Relaxed point defects in Pm2SeO6 (P21/c)

Each is one defect in a periodic cell, named by the atoms that it adds and removes. Nearby atoms may have rearranged, and its site needn't be the most stable one. Unless it was free, the lattice is the bulk crystal's, which may come from another functional.

One interstitial Se atom (O48Pm16Se9, charge +5, atomic moments summing to 0.9 μB), loosely relaxed in r2SCAN:
73
Lattice="-10.5729 0 0.0159 -4.8123 5.9422 7.4611 4.8123 5.9422 -7.4611" pbc="T T T"
O -6.132 6.094 -5.74
O -0.932 6.223 -5.732
Pm 2.053 5.424 -5.495
Pm -3.165 5.455 -5.529
O -3.754 7.386 -4.114
O 0.899 3.833 -3.988
O -4.378 3.922 -4.024
O 1.51 7.329 -4.048
Se 2.361 8.905 -3.701
Se -2.975 8.916 -3.61
O -1.435 8.046 -3.489
O -2.013 4.566 -3.376
O -6.684 7.967 -3.394
O -7.351 4.496 -3.265
O -3.201 2.813 -1.996
O -8.571 8.765 -1.961
O -8.647 2.628 -1.942
Pm -0.348 3.424 -1.863
Pm -5.443 3.518 -1.922
Pm -7.823 6.444 -1.884
Pm -2.713 6.399 -1.911
O -3.361 8.725 -1.943
Pm -0.267 9.443 -1.943
Pm -5.652 9.358 -1.76
O 0.511 5.654 -1.667
O -4.953 5.795 -1.732
O -6.174 1.727 -0.46
O -0.905 7.605 -0.481
O -0.834 1.529 -0.323
O -6.856 4.995 -0.284
O -1.423 5.036 -0.316
O -6.165 7.489 -0.327
O -1.616 10.897 -0.336
O -6.865 10.989 -0.234
Se -0.056 6.172 -0.123
Se -5.289 5.931 0.03
Se -0.185 11.784 -0.028
Se -7.897 2.846 0.149
Se -5.314 11.812 0.072
O -3.81 0.891 0.287
O -4.427 4.371 0.339
O -3.767 6.843 0.294
O -9.066 6.912 0.25
O -8.678 1.342 0.449
O -9.295 3.856 0.436
O -9.713 10.398 0.384
O -4.497 10.294 0.452
O -10.853 6.05 1.629
O -7.171 3.189 1.732
O -5.696 6.089 1.745
Pm -4.861 2.504 1.82
Pm -2.661 5.427 1.852
Pm -5.014 8.363 1.872
Pm -10.257 8.474 1.89
Pm -10.501 2.422 1.966
O -2.144 3.103 1.987
Pm -7.987 5.554 1.953
O -7.294 9.099 1.991
O -1.955 9.134 2.009
O -3.189 7.307 3.337
O -9.218 3.89 3.389
O -8.57 7.365 3.386
O -3.938 3.942 3.468
Se -12.945 8.883 3.723
Se -7.653 8.928 3.711
O -6.915 4.534 4.04
O -11.432 7.983 4.037
O -6.17 7.958 4.001
O -12.082 4.498 4.051
Pm -12.615 6.317 5.442
Pm -7.546 6.457 5.551
O -9.815 5.76 5.782
O -4.365 5.8 5.804

One interstitial Se atom (O48Pm16Se9, charge +3, atomic moments summing to 0.8 μB), loosely relaxed in r2SCAN:
73
Lattice="-10.5729 0 0.0159 -4.8123 5.9422 7.4611 4.8123 5.9422 -7.4611" pbc="T T T"
O -0.903 6.184 -5.758
Pm -3.138 5.428 -5.59
O -6.223 6.052 -5.616
Pm 2.071 5.411 -5.511
O -3.721 7.35 -4.155
O 1.524 7.325 -4.05
O 0.873 3.848 -4
O -4.39 3.924 -4.007
Se -2.856 2.99 -3.743
Se -2.942 8.903 -3.685
Se 2.35 8.918 -3.7
O -1.404 8.031 -3.505
O -2.027 4.577 -3.393
O -6.688 7.996 -3.383
O -7.384 4.47 -3.188
O -8.749 2.59 -1.991
O -3.208 2.832 -1.992
O -3.335 8.696 -2.003
O -8.596 8.766 -1.967
Pm -5.468 3.482 -1.882
Pm -2.725 6.4 -1.943
Pm -7.821 6.471 -1.881
Pm -0.29 9.453 -1.918
Pm -0.378 3.424 -1.847
Pm -5.593 9.403 -1.798
O -4.959 5.777 -1.731
O 0.51 5.66 -1.648
O -0.933 7.596 -0.474
O -6.02 1.6 -0.446
O -0.9 1.609 -0.357
O -6.12 7.55 -0.353
O -1.442 5.045 -0.315
O -1.563 10.909 -0.301
O -6.827 10.997 -0.306
O -6.854 5.097 -0.245
Se -0.074 6.175 -0.108
Se -5.302 5.965 0.028
Se -0.1 11.796 0.004
Se -5.269 11.862 0.004
Se -7.912 2.915 0.161
O -3.726 0.875 0.308
O -3.756 6.846 0.273
O -9.085 6.917 0.269
O -4.464 4.379 0.361
O -9.71 10.234 0.408
O -4.486 10.289 0.425
O -8.628 1.384 0.458
O -9.327 3.874 0.477
O -10.884 6.059 1.639
O -5.693 6.147 1.749
Pm -4.853 2.458 1.817
O -7.161 3.233 1.818
Pm -5.004 8.41 1.844
Pm -2.699 5.433 1.857
Pm -10.289 8.488 1.905
Pm -10.527 2.35 1.95
O -2.141 3.117 1.994
Pm -7.988 5.581 1.99
O -7.301 9.092 1.994
O -1.961 9.134 2.045
O -3.213 7.299 3.276
O -9.22 3.855 3.357
O -8.576 7.376 3.397
O -3.956 3.927 3.453
Se -2.423 8.872 3.743
O -6.919 4.54 4.048
O -6.175 7.978 3.994
O -12.117 4.522 4.055
O -11.479 7.969 4.088
Pm -12.711 6.31 5.46
Pm -7.429 6.471 5.597
O -9.655 5.699 5.746
O -4.415 5.733 5.69

O in place of one Pm atom (O49Pm15Se8, charge +1, atomic moments summing to 1.7 μB), loosely relaxed in r2SCAN:
72
Lattice="-10.5729 0 0.0159 -4.8123 5.9422 7.4611 4.8123 5.9422 -7.4611" pbc="T T T"
O -6.163 6.183 -5.781
O -0.896 6.114 -5.737
Pm -3.146 5.435 -5.556
Pm 2.174 5.405 -5.575
O 1.628 7.411 -4.522
O -3.722 7.359 -4.129
O -4.388 3.932 -3.98
O 0.927 3.886 -3.989
Se -2.872 2.996 -3.664
O -6.609 7.982 -3.582
O -7.202 4.42 -3.519
O -1.358 8.007 -3.486
O -2.011 4.563 -3.284
O -8.471 2.818 -1.964
O -3.349 2.789 -1.965
O 0.802 6.069 -2.042
O -8.621 6.7 -1.984
O -8.771 8.077 -1.976
O -3.247 8.742 -2.008
Pm -0.17 3.472 -1.864
Pm -2.63 6.462 -1.933
Pm -0.34 9.399 -1.855
Pm -5.65 3.556 -1.839
Pm -5.582 9.28 -1.841
O -4.836 5.795 -1.712
O -0.742 1.594 -0.478
O -1.332 5.066 -0.537
O -6.106 1.534 -0.41
O -0.817 7.484 -0.431
O -6.796 10.898 -0.26
O -1.5 10.976 -0.333
O -6.758 5.078 -0.225
O -6.014 7.598 -0.241
Se -5.274 6.026 -0.032
Se -5.267 11.815 0.002
O -8.995 0.896 0.288
O -3.76 0.866 0.274
Se -10.663 6.006 0.281
O -3.681 6.826 0.28
O -4.502 4.349 0.368
O -9.737 4.499 0.425
O -9.741 10.286 0.431
O -4.424 10.271 0.43
O -9.217 6.913 0.61
Pm -5.083 2.429 1.772
Pm -10.185 2.481 1.806
O -5.554 6.149 1.77
O -11.309 6.173 1.837
Pm -7.848 5.522 1.91
Pm -5.017 8.469 1.882
O -7.334 3.199 1.977
O -1.832 3.421 1.954
Pm -2.978 5.48 2.037
Pm -10.315 8.493 1.956
O -2.064 8.981 1.976
O -7.262 9.129 2.067
O -3.915 3.753 3.445
O -9.217 3.922 3.443
O -8.51 7.356 3.387
Se -2.323 2.864 3.521
O -3.307 7.33 3.454
Se -7.701 3.002 3.718
Se -12.957 8.865 3.748
O -11.454 7.91 4.048
O -6.832 4.569 4.097
O -6.163 8.019 4.099
O -12.313 4.316 4.44
Pm -12.627 6.416 5.628
Pm -7.456 6.452 5.593
O -9.701 5.637 5.743
O -4.313 5.664 5.728
Se -15.349 5.934 7.438

O in place of one Pm atom (O49Pm15Se8, charge -1), loosely relaxed in r2SCAN:
72
Lattice="-10.5729 0 0.0159 -4.8123 5.9422 7.4611 4.8123 5.9422 -7.4611" pbc="T T T"
O -6.183 6.212 -5.78
O -0.925 6.158 -5.75
Pm -3.161 5.435 -5.553
Pm 2.173 5.388 -5.549
O 1.579 7.368 -4.507
O -3.735 7.366 -4.132
O -4.39 3.915 -4.029
O 0.92 3.886 -3.971
Se 2.435 8.743 -3.851
Se -2.877 2.995 -3.679
O -7.168 4.362 -3.605
O -6.617 7.954 -3.555
O -1.377 8.02 -3.465
O -2.048 4.575 -3.273
O -8.44 2.819 -1.97
O -3.398 2.779 -1.993
O -8.748 8.141 -2.028
O -3.29 8.743 -2.008
Pm -0.148 3.505 -1.87
Pm -5.701 3.582 -1.862
Pm -2.627 6.47 -1.896
O -8.614 6.666 -1.929
Pm -0.332 9.416 -1.859
O 0.691 6.058 -1.812
Pm -5.621 9.252 -1.806
O -4.817 5.773 -1.705
O -1.3 5.095 -0.577
O -0.756 1.611 -0.481
O -6.103 1.54 -0.441
O -0.817 7.587 -0.428
O -6.81 10.907 -0.258
O -1.511 10.997 -0.328
O -6.743 5.07 -0.223
O -5.97 7.585 -0.218
Se -5.26 5.967 -0.004
Se -5.278 11.824 0.004
Se -10.541 6.061 0.109
O -9.008 0.916 0.294
O -3.767 0.868 0.279
O -3.658 6.813 0.296
O -4.4 4.348 0.401
O -9.68 4.497 0.413
O -9.753 10.313 0.438
O -4.442 10.287 0.468
O -9.152 6.994 0.602
O -11.226 6.166 1.708
Pm -10.226 2.52 1.814
Pm -5.059 2.473 1.753
O -5.547 6.121 1.801
Pm -7.847 5.523 1.854
Pm -4.956 8.411 1.876
Pm -10.383 8.47 1.93
O -2.168 8.906 1.926
O -7.318 3.205 1.992
O -1.867 3.351 2.01
Pm -2.863 5.456 1.987
O -7.203 9.151 2.076
O -9.23 3.924 3.441
O -8.484 7.352 3.352
O -3.935 3.76 3.455
O -3.314 7.289 3.484
Se -7.716 3.01 3.723
Se -12.951 8.845 3.722
O -11.453 7.855 4.016
O -6.852 4.576 4.12
O -6.161 8.036 4.123
O -12.324 4.304 4.466
Pm -12.638 6.415 5.618
Pm -7.47 6.472 5.578
O -4.326 5.689 5.735
O -9.694 5.612 5.752
Se -15.36 5.958 7.445

O in place of one Pm atom (O49Pm15Se8, charge -3), loosely relaxed in r2SCAN:
72
Lattice="-10.5729 0 0.0159 -4.8123 5.9422 7.4611 4.8123 5.9422 -7.4611" pbc="T T T"
Se -0.48 5.936 -7.443
O -0.98 6.232 -5.751
O -6.177 6.206 -5.738
Pm 2.138 5.439 -5.484
Pm -3.19 5.464 -5.536
O 1.521 7.355 -4.258
O -3.701 7.398 -4.23
O -4.413 3.915 -4.042
O 0.912 3.884 -3.984
O -7.132 4.261 -3.818
Se -2.898 3.011 -3.666
Se -8.16 8.806 -3.719
O -6.586 8.031 -3.566
O -1.378 8.032 -3.385
O -2.071 4.579 -3.235
O -8.448 2.763 -2.044
O -3.433 2.767 -2.001
O -8.51 8.7 -2.026
O -3.43 8.652 -2.037
Pm -5.816 3.632 -1.943
Pm -0.136 3.576 -1.849
Pm -2.483 6.466 -1.821
Pm -5.717 9.301 -1.844
Pm -0.156 9.361 -1.842
O 0.155 5.859 -1.735
O -4.689 5.708 -1.606
O -7.347 5.259 -1.499
O -6.117 1.556 -0.484
O -0.799 1.611 -0.436
O -5.906 7.618 -0.271
O -0.877 7.626 -0.313
O -6.818 10.937 -0.269
O -1.524 10.995 -0.266
O -6.799 5.037 -0.18
O -1.542 5.043 -0.184
Se -0.002 0.023 -0.002
Se -10.562 6.015 0.015
Se -5.175 6.021 0.063
O -9.038 0.931 0.296
O -3.774 0.923 0.316
O -9.71 4.407 0.36
O -3.661 6.859 0.421
O -9.124 6.963 0.401
O -9.747 10.326 0.444
O -4.438 4.411 0.548
O -4.46 10.356 0.54
Pm -10.311 2.542 1.832
Pm -4.979 2.519 1.826
O -10.977 6.137 1.772
O -5.744 6.191 1.785
Pm -8.024 5.546 1.897
Pm -10.405 8.433 1.877
Pm -4.977 8.412 1.882
O -2.272 8.826 1.85
O -2.005 3.18 1.973
Pm -2.633 5.41 1.979
O -7.203 3.3 2.057
O -7.208 9.188 2.09
O -8.506 7.369 3.328
O -9.212 3.946 3.408
O -3.936 3.86 3.448
O -3.369 7.246 3.455
Se -2.418 8.772 3.626
Se -7.708 3.016 3.754
O -11.488 7.792 3.943
O -12.148 4.573 4.126
O -6.181 8.055 4.137
O -6.886 4.56 4.26
Pm -12.676 6.389 5.571
Pm -7.43 6.478 5.604
O -9.644 5.621 5.791
O -4.38 5.711 5.753

O in place of one Pm atom (O49Pm15Se8, charge -5), loosely relaxed in r2SCAN:
72
Lattice="-10.5729 0 0.0159 -4.8123 5.9422 7.4611 4.8123 5.9422 -7.4611" pbc="T T T"
O -6.217 6.201 -5.774
Pm -3.055 5.454 -5.557
Pm 2.112 5.439 -5.522
O -0.94 6.172 -5.445
O 1.535 7.347 -4.288
O -3.686 7.382 -4.205
O -4.399 3.928 -4.057
O 0.886 3.881 -4.004
O -7.177 4.293 -3.786
Se 2.4 8.796 -3.773
Se -2.92 3.002 -3.646
O -6.594 8.023 -3.59
O -1.389 8.064 -3.34
O -2.078 4.556 -3.197
O -8.508 2.788 -2.072
O -8.531 8.664 -2.067
O -3.467 2.765 -1.994
O -3.457 8.663 -2.033
Pm -5.849 3.668 -1.909
Pm -0.133 9.394 -1.86
Pm -0.161 3.564 -1.844
Pm -2.492 6.484 -1.829
Pm -5.773 9.302 -1.836
O 0.172 5.85 -1.725
O -4.701 5.762 -1.6
O -7.382 5.326 -1.455
O -0.71 1.616 -0.472
O -6.252 1.932 -0.522
O -0.868 7.632 -0.333
O -6.963 10.755 -0.297
O -1.481 10.991 -0.344
O -6.808 5.103 -0.155
O -1.556 5.058 -0.193
O -5.93 7.617 -0.244
Se -10.573 6.017 0.019
Se -5.232 11.76 0.01
Se -5.172 6.04 0.072
O -9.005 0.902 0.348
O -3.56 0.954 0.332
O -9.727 4.413 0.382
O -3.66 6.883 0.431
O -9.131 6.955 0.418
O -4.444 4.439 0.527
O -4.376 10.221 0.512
O -9.783 10.295 0.462
Pm -5.022 2.411 1.717
Pm -10.29 2.498 1.813
O -11.006 6.157 1.766
O -5.732 6.186 1.805
Pm -8.018 5.534 1.919
Pm -4.981 8.403 1.894
Pm -10.395 8.456 1.879
O -2.237 8.841 1.853
O -1.971 3.194 1.951
Pm -2.666 5.408 1.987
O -7.205 3.289 2.07
O -7.2 9.152 2.115
O -8.533 7.369 3.325
O -3.958 3.828 3.386
O -9.227 3.921 3.37
O -3.362 7.258 3.432
Se -2.425 8.788 3.622
Se -7.718 3.021 3.765
O -11.487 7.828 3.939
O -12.175 4.567 4.115
O -6.912 4.581 4.245
O -6.207 8.035 4.16
O -9.625 5.54 5.634
Pm -7.503 6.475 5.643
Pm -12.531 6.465 5.668
O -4.254 5.699 5.765
Se -15.349 5.949 7.459

O in place of one Pm atom (O49Pm15Se8, charge -2, atomic moments summing to 0.9 μB), loosely relaxed in r2SCAN:
72
Lattice="-10.5729 0 0.0159 -4.8123 5.9422 7.4611 4.8123 5.9422 -7.4611" pbc="T T T"
O -6.139 6.156 -5.718
O -0.968 6.22 -5.742
Pm -3.172 5.448 -5.549
Pm 2.172 5.462 -5.428
O -3.685 7.373 -4.217
O 1.496 7.374 -4.226
O -4.385 3.882 -4.025
O 0.925 3.882 -3.956
Se -2.858 2.975 -3.69
Se 2.402 8.82 -3.737
O -6.606 8.03 -3.58
O -7.176 4.365 -3.502
O -1.366 8.028 -3.408
O -2.049 4.547 -3.255
O -8.485 2.746 -1.976
O -3.368 2.731 -1.998
O -8.512 8.736 -2.027
O -3.404 8.653 -2.04
Pm -5.592 3.507 -1.886
Pm -2.494 6.459 -1.861
Pm -5.697 9.321 -1.875
Pm -0.17 3.547 -1.824
Pm -0.155 9.346 -1.842
O -4.776 5.762 -1.693
O 0.129 5.842 -1.733
O -7.671 5.685 -1.424
O -6.063 1.547 -0.478
O -0.793 1.579 -0.406
O -6.986 5.131 -0.41
O -5.925 7.642 -0.306
O -0.913 7.603 -0.308
O -6.783 10.937 -0.277
O -1.498 10.961 -0.251
O -1.582 5.031 -0.193
Se -0.029 6.004 -0.005
Se -5.219 6.064 -0.02
Se -10.554 11.872 0.021
Se -5.251 11.852 0.033
O -9.022 0.904 0.297
O -3.741 0.898 0.351
O -9.747 4.401 0.371
O -4.649 4.364 0.363
O -3.69 6.819 0.389
O -9.147 6.937 0.39
O -9.714 10.296 0.437
O -4.436 10.336 0.575
O -5.8 6.169 1.676
Pm -10.312 2.505 1.824
Pm -4.996 2.503 1.827
O -10.995 6.135 1.776
Pm -8.067 5.512 1.911
Pm -10.354 8.418 1.873
Pm -4.946 8.421 1.89
O -2.025 3.17 1.959
O -7.223 3.282 2.03
Pm -2.637 5.402 1.965
O -2.106 8.985 1.961
O -7.194 9.154 2.071
O -8.495 7.346 3.333
O -9.221 3.918 3.402
O -3.943 3.887 3.424
O -3.283 7.286 3.411
Se -7.703 3.003 3.742
Se -12.944 8.839 3.738
O -11.436 7.863 4.015
O -12.14 4.58 4.102
O -6.151 8.016 4.107
O -6.887 4.556 4.218
Pm -12.666 6.39 5.582
Pm -7.381 6.429 5.621
O -9.586 5.606 5.809
O -4.375 5.696 5.752

O in place of one Se atom (O49Pm16Se7, charge +2, atomic moments summing to 1.6 μB), loosely relaxed in r2SCAN:
72
Lattice="-10.5729 0 0.0159 -4.8123 5.9422 7.4611 4.8123 5.9422 -7.4611" pbc="T T T"
Se -0.498 5.938 -7.44
O -0.862 6.149 -5.713
Pm 2.102 5.398 -5.596
Pm -3.103 5.469 -5.473
O -5.849 5.646 -5.545
O 1.579 7.328 -4.162
O 0.885 3.898 -4.075
O -3.734 7.351 -4.14
O -4.395 3.844 -3.957
Se -2.87 2.959 -3.697
Se 2.396 8.897 -3.736
O -6.647 7.964 -3.438
O -1.358 7.995 -3.431
O -7.336 4.549 -3.317
O -2.056 4.573 -3.337
O -8.593 2.744 -2.028
O -3.249 2.748 -1.964
O -8.628 8.707 -1.991
O -3.296 8.73 -2.018
Pm -0.251 3.556 -1.92
Pm -7.879 6.435 -1.872
Pm -2.612 6.452 -1.863
Pm -0.358 9.402 -1.871
Pm -5.539 3.488 -1.814
Pm -5.575 9.376 -1.823
O -4.869 5.754 -1.727
O 0.452 5.756 -1.721
O 0.198 0.498 -0.427
O -6.14 1.577 -0.373
O -0.784 1.577 -0.404
O -6.128 7.519 -0.382
O -0.799 7.543 -0.394
O -1.751 10.72 -0.356
O -6.803 5.021 -0.292
O -1.516 5.034 -0.328
O -6.866 10.978 -0.243
Se -10.57 5.939 0.015
Se -5.282 5.945 -0.002
O -9.123 1.06 0.101
O -3.766 0.897 0.278
O -9.051 6.842 0.347
O -3.761 6.868 0.288
O -9.755 4.341 0.415
O -4.445 4.362 0.385
O -4.477 10.299 0.393
O -10.101 10.604 1.182
O -11.029 6.102 1.738
O -5.683 6.131 1.727
Pm -4.991 2.484 1.832
Pm -5.029 8.391 1.84
Pm -10.279 2.523 1.869
Pm -7.931 5.431 1.877
Pm -2.711 5.431 1.861
O -7.28 3.149 1.993
O -1.965 3.16 1.996
Pm -10.292 8.281 1.971
O -7.304 9.126 2.03
O -1.951 9.113 2.017
O -3.205 7.325 3.305
O -9.219 3.896 3.425
O -3.93 3.902 3.437
O -8.497 7.287 3.383
Se -7.696 2.975 3.716
Se -2.401 8.913 3.716
O -6.145 8.008 4.03
O -12.131 4.51 4.146
O -6.847 4.548 4.099
O -11.419 7.994 4.059
Pm -12.538 6.448 5.484
Pm -7.484 6.398 5.543
O -9.762 5.726 5.738
O -4.415 5.972 5.706

O in place of one Se atom (O49Pm16Se7, charge -2), loosely relaxed in r2SCAN:
72
Lattice="-10.5729 0 0.0159 -4.8123 5.9422 7.4611 4.8123 5.9422 -7.4611" pbc="T T T"
Se -0.613 5.917 -7.366
Pm 2.652 5.528 -5.753
Pm -3.606 5.352 -5.73
O -1.188 6.179 -5.738
O -5.854 6.214 -5.428
O 0.919 3.903 -4.064
O 1.573 7.338 -4.099
O -3.664 7.366 -4.108
O -4.403 3.836 -3.967
Se -8.13 3.024 -3.765
Se -2.86 2.953 -3.681
Se -2.866 8.933 -3.672
Se 2.362 8.919 -3.702
O -6.668 8.024 -3.373
O -7.294 4.571 -3.326
O -1.332 8.071 -3.31
O -2.048 4.501 -3.204
O -8.548 2.789 -2.054
O -3.336 2.691 -1.966
O -8.585 8.745 -1.97
O -3.366 8.706 -1.973
Pm -0.219 3.517 -1.919
Pm -7.915 6.456 -1.898
Pm -2.566 6.452 -1.913
Pm -5.56 3.471 -1.806
Pm -5.615 9.423 -1.799
O -4.817 5.707 -1.689
O 0.397 5.751 -1.748
Pm -0.307 9.569 -1.507
O 0.221 0.558 -0.446
O -6.165 1.616 -0.404
O -0.802 1.665 -0.402
O -6.123 7.504 -0.423
O -1.777 10.878 -0.422
O -6.81 5.03 -0.311
O -1.532 4.969 -0.317
O -0.861 7.447 -0.349
O -6.972 11.008 -0.342
O -9.074 1.169 0.005
Se -5.29 5.944 0.015
Se -0.006 5.879 -0.002
O -9.733 4.312 0.349
O -9.048 6.784 0.295
O -3.768 6.854 0.317
O -3.868 0.834 0.429
O -4.696 10.256 0.418
O -4.487 4.352 0.463
O -9.692 9.894 0.457
O -10.977 6.029 1.745
O -5.746 6.182 1.722
Pm -10.306 2.421 1.948
Pm -5.024 2.396 1.937
Pm -7.972 5.409 1.905
Pm -2.694 5.406 1.862
Pm -10.23 8.301 1.866
Pm -5.012 8.449 1.853
O -2.004 3.136 2.012
O -1.909 9.152 1.987
O -7.23 3.2 2.057
O -7.241 9.159 2.085
O -8.481 7.293 3.325
O -3.17 7.35 3.263
O -9.221 3.899 3.459
O -3.937 3.931 3.452
O -11.408 8.024 4.036
O -12.149 4.565 4.109
O -6.902 4.594 4.147
O -6.149 7.979 4.071
Pm -12.54 6.49 5.445
O -4.41 6.09 5.634
Pm -7.505 6.34 5.625
O -9.786 5.745 5.791

O in place of one Se atom (O49Pm16Se7, charge -4), loosely relaxed in r2SCAN:
72
Lattice="-10.5729 0 0.0159 -4.8123 5.9422 7.4611 4.8123 5.9422 -7.4611" pbc="T T T"
Pm -3.575 5.407 -5.825
O -1.055 6.168 -5.805
Pm 2.486 5.49 -5.528
O -6.015 6.032 -5.454
O 0.915 3.925 -4.052
O -3.589 7.307 -4.133
O 1.606 7.307 -4.061
O -4.434 3.886 -4.026
Se -2.892 3.008 -3.732
Se 2.388 2.973 -3.711
O -6.62 8.011 -3.424
O -7.321 4.544 -3.277
O -1.304 8.046 -3.331
O -2.109 4.536 -3.16
O -3.449 2.688 -2.069
O -8.619 2.823 -1.982
O -8.478 8.727 -1.968
O -3.373 8.68 -2.014
Pm -7.874 6.459 -1.863
Pm -2.579 6.478 -1.931
Pm -5.554 9.479 -1.899
Pm -5.596 3.45 -1.828
Pm -0.313 3.546 -1.826
O -4.805 5.692 -1.662
O 0.387 5.845 -1.739
Pm -0.12 9.4 -1.668
O -5.96 1.602 -0.465
O -1.107 2.143 -0.402
O -6.09 7.523 -0.446
O -6.778 11.003 -0.444
O -6.801 5.031 -0.284
O -1.539 5.088 -0.273
O -0.857 7.522 -0.327
O -1.58 10.742 -0.323
Se -10.565 5.953 0.023
Se -5.282 5.951 0.038
Se -5.252 11.865 0.021
O -8.842 1.122 0.221
O -9.718 4.397 0.336
O -9.028 6.836 0.304
O -3.763 6.865 0.355
O -9.498 9.75 0.354
O -4.518 10.256 0.442
O -3.705 0.847 0.457
O -4.462 4.384 0.513
Pm -10.363 2.222 1.545
O -5.774 6.217 1.727
O -10.951 6.1 1.762
Pm -10.272 8.392 1.841
Pm -4.966 2.391 1.91
Pm -2.649 5.434 1.924
Pm -5.004 8.477 1.86
O -7.133 3.217 2.037
O -2.054 3.152 2.007
Pm -8.017 5.403 1.952
O -1.978 9.085 2.036
O -7.161 9.267 2.08
O -8.473 7.378 3.196
O -9.236 3.8 3.322
O -3.293 7.336 3.365
O -3.924 3.875 3.497
Se -7.681 2.968 3.727
Se -12.939 2.976 3.753
O -12.154 4.586 4.112
O -11.513 7.968 4.106
O -6.174 8.04 4.051
O -6.948 4.569 4.164
O -4.773 5.816 5.575
Pm -12.913 6.5 5.724
O -9.453 5.703 5.815
Pm -7.187 6.588 5.757
O -5.176 5.707 7.036

O in place of one Se atom (O49Pm16Se7, charge -6), loosely relaxed in r2SCAN:
72
Lattice="-10.5729 0 0.0159 -4.8123 5.9422 7.4611 4.8123 5.9422 -7.4611" pbc="T T T"
Pm -3.596 5.348 -5.832
O -1.108 6.149 -5.808
Pm 2.555 5.504 -5.589
O -5.941 6.068 -5.443
O -3.608 7.336 -4.178
O 0.904 3.92 -4.063
O 1.622 7.304 -4.085
O -4.429 3.854 -4.049
Se -2.893 2.993 -3.717
Se 2.387 3.009 -3.715
Se -8.152 8.917 -3.691
O -6.632 8.025 -3.399
O -7.338 4.569 -3.287
O -1.325 8.04 -3.302
O -2.115 4.525 -3.15
O -3.464 2.675 -2.062
O -8.636 2.814 -1.998
O -8.555 8.728 -1.975
O -3.392 8.689 -2.023
O -4.819 5.712 -1.913
Pm -2.671 6.463 -1.905
Pm -5.568 9.467 -1.876
Pm -5.587 3.538 -1.765
Pm -0.326 3.52 -1.788
Pm -7.84 6.466 -1.813
O 0.447 5.781 -1.704
Pm -0.194 9.462 -1.602
O -6.025 1.572 -0.473
O -1.151 2.106 -0.365
O -0.808 7.517 -0.371
O -6.188 7.705 -0.448
O -6.818 10.984 -0.443
O -7.009 4.931 -0.324
O -1.563 5.08 -0.321
O -1.579 10.823 -0.316
Se -0.018 5.928 0.015
Se -5.289 5.994 0.025
Se -5.287 11.851 0.029
O -8.917 1.067 0.128
O -9.804 4.357 0.403
O -9.056 6.794 0.366
O -3.607 6.995 0.362
O -9.518 9.692 0.422
O -4.549 10.257 0.427
O -3.747 0.829 0.456
O -4.366 4.122 0.525
Pm -10.359 2.277 1.606
O -11.074 6.093 1.744
Pm -2.784 5.393 1.844
Pm -4.99 8.429 1.846
Pm -4.95 2.375 1.904
Pm -7.897 5.408 1.908
O -5.758 6.247 1.939
Pm -10.282 8.308 1.885
O -7.118 3.205 2.045
O -1.995 3.155 2.046
O -1.941 9.129 2.045
O -7.148 9.254 2.101
O -8.458 7.347 3.22
O -9.208 3.832 3.323
O -3.236 7.349 3.34
O -3.937 3.865 3.485
Se -7.674 2.971 3.733
O -12.181 4.591 4.149
O -11.487 8.018 4.129
O -6.177 8.04 4.096
O -6.918 4.562 4.192
O -4.614 5.928 5.488
Pm -12.772 6.517 5.609
O -9.501 5.714 5.808
Pm -7.196 6.558 5.766
O -4.786 5.855 6.919

O in place of one Se atom (O49Pm16Se7, charge -8), loosely relaxed in r2SCAN:
72
Lattice="-10.5729 0 0.0159 -4.8123 5.9422 7.4611 4.8123 5.9422 -7.4611" pbc="T T T"
Se -0.494 5.932 -7.431
Pm -3.546 5.406 -5.781
O -1.131 6.142 -5.784
Pm 2.735 5.432 -5.698
O -5.752 5.961 -5.202
O 0.934 3.875 -4.118
O -3.602 7.346 -4.149
O 1.68 7.314 -4.131
O -4.412 3.795 -4.046
O -6.599 8.042 -3.395
O -7.317 4.497 -3.298
O -1.334 8.06 -3.277
O -2.12 4.514 -3.166
O -3.436 2.566 -2.101
O -8.649 2.777 -2.036
Pm -0.254 3.608 -1.958
O -8.555 8.73 -2.009
O -3.455 8.683 -2.036
O -4.785 5.618 -1.907
Pm -7.765 6.483 -1.884
Pm -2.685 6.483 -1.889
Pm -5.627 9.537 -1.852
Pm -5.566 3.435 -1.822
O 0.505 5.801 -1.777
Pm -0.259 9.632 -1.601
O -6.187 7.688 -0.504
O -6.877 11.115 -0.487
O -5.883 1.663 -0.363
O -1.249 2.357 -0.41
O -6.95 4.896 -0.354
O -1.499 5.083 -0.375
O -0.753 7.503 -0.385
O -1.844 10.517 -0.3
Se -10.53 5.939 -0.023
Se -5.281 5.899 0.015
O -1.116 1.116 0.307
O -8.831 1.193 0.298
O -9.738 4.372 0.327
O -8.988 6.819 0.293
O -3.561 6.957 0.358
O -9.551 9.874 0.355
O -4.742 10.197 0.401
O -3.742 0.724 0.534
O -4.342 4.154 0.528
Pm -10.236 2.2 1.737
O -10.969 6.097 1.708
Pm -2.696 5.403 1.847
Pm -10.216 8.366 1.799
Pm -4.991 8.384 1.793
Pm -4.937 2.339 1.9
Pm -7.925 5.391 1.887
O -5.801 6.21 1.896
O -1.906 3.194 2.033
O -1.891 9.042 2.021
O -7.106 3.206 2.067
O -7.16 9.225 2.074
O -8.456 7.319 3.133
O -9.212 3.846 3.316
O -3.246 7.319 3.295
O -3.905 3.865 3.398
Se -12.948 2.991 3.742
Se -12.956 8.875 3.723
Se -7.694 8.867 3.727
Se -7.676 2.985 3.755
O -6.145 8.032 4.047
O -12.184 4.604 4.14
O -11.486 7.94 4.103
O -6.953 4.566 4.179
O -4.737 5.866 5.454
Pm -13.23 6.418 5.7
O -9.477 5.73 5.835
Pm -7.051 6.381 5.84
